Relaxed structures: In0.375Ga0.625As/In0.25Ga0.75As on In0.25Al0.75As(001)

Each layer is strained to the substrate's lattice, and an alloy is one quasirandom cell.

A superlattice of the two layers (As48Ga32In16), relaxed in r2SCAN:
96
Lattice="8.1614 0 0 0 8.1614 0 0 0 34.8383" pbc="T T T"
Ga 8.12 4.126 0.704
Ga 4.123 8.118 0.732
Ga 4.116 4.115 0.753
In 8.13 8.135 0.756
As 2.03 4.17 2.069
As 6.128 4.171 2.15
As 2.157 8.067 2.183
As 6.01 8.065 2.263
In 2.081 2.076 3.629
Ga 2.076 6.08 3.618
In 6.083 2.074 3.686
Ga 6.088 6.079 3.674
As 0.014 6.115 4.987
As 4.069 6.009 5.107
As 0.018 2.031 5.173
As 4.065 2.145 5.293
In 0.008 4.122 6.678
Ga 4.075 4.12 6.689
In 0.009 8.106 6.682
In 4.075 8.114 6.683
As 2.144 4.101 8.184
As 6.02 4.101 8.174
As 2.041 8.154 8.295
As 6.123 8.154 8.285
Ga 2.075 2.079 9.611
Ga 6.089 2.078 9.609
Ga 2.075 6.095 9.606
Ga 6.089 6.095 9.605
As 0.005 6.018 10.912
As 0.004 2.153 10.958
As 4.079 6.128 11.017
As 4.079 2.035 11.064
Ga 0.009 4.118 12.425
Ga 4.076 4.113 12.407
In 0.011 8.139 12.415
Ga 4.076 8.127 12.451
As 2.062 4.165 13.813
As 6.105 4.169 13.777
As 2.131 8.072 13.932
As 6.036 8.067 13.897
In 6.082 2.077 15.318
Ga 6.087 6.076 15.311
In 2.088 2.077 15.378
Ga 2.083 6.078 15.356
As 8.139 6.023 16.677
As 4.113 6.093 16.806
As 8.138 2.14 16.864
As 4.116 2.047 16.994
Ga 8.116 4.126 18.246
In 8.117 8.113 18.242
Ga 4.118 4.115 18.296
Ga 4.13 8.115 18.27
As 2.024 4.114 19.568
As 2.132 8.132 19.638
As 6.128 4.101 19.748
As 6.038 8.146 19.819
In 2.047 2.06 21.157
Ga 6.105 2.056 21.187
In 2.048 6.103 21.22
Ga 6.105 6.108 21.189
As 8.072 2.039 22.668
As 4.163 2.051 22.686
As 4.19 6.109 22.686
As 8.046 6.122 22.666
Ga 4.128 4.089 24.054
Ga 8.106 4.091 24.052
Ga 4.129 8.15 24.056
Ga 8.108 8.15 24.053
As 2.048 4.164 25.357
As 2.037 8.073 25.375
As 6.121 0.004 25.508
As 6.105 4.077 25.49
In 2.057 2.048 26.874
Ga 6.106 2.052 26.877
Ga 2.055 6.106 26.853
Ga 6.109 6.11 26.872
As 8.151 6.038 28.227
As 8.053 2.127 28.31
As 4.097 6.129 28.294
As 4.19 2.027 28.376
Ga 4.126 4.092 29.702
Ga 8.1 4.098 29.729
Ga 4.142 8.146 29.75
In 8.105 8.144 29.761
As 2.047 4.067 30.991
As 2.144 0.018 31.121
As 6.091 4.095 31.204
As 6.024 8.157 31.334
In 2.075 6.081 32.615
In 2.076 2.086 32.673
Ga 6.076 2.082 32.682
Ga 6.077 6.087 32.661
As 8.064 2.132 34.12
As 8.072 6.044 34.05
As 4.171 2.055 34.238
As 4.162 6.099 34.166
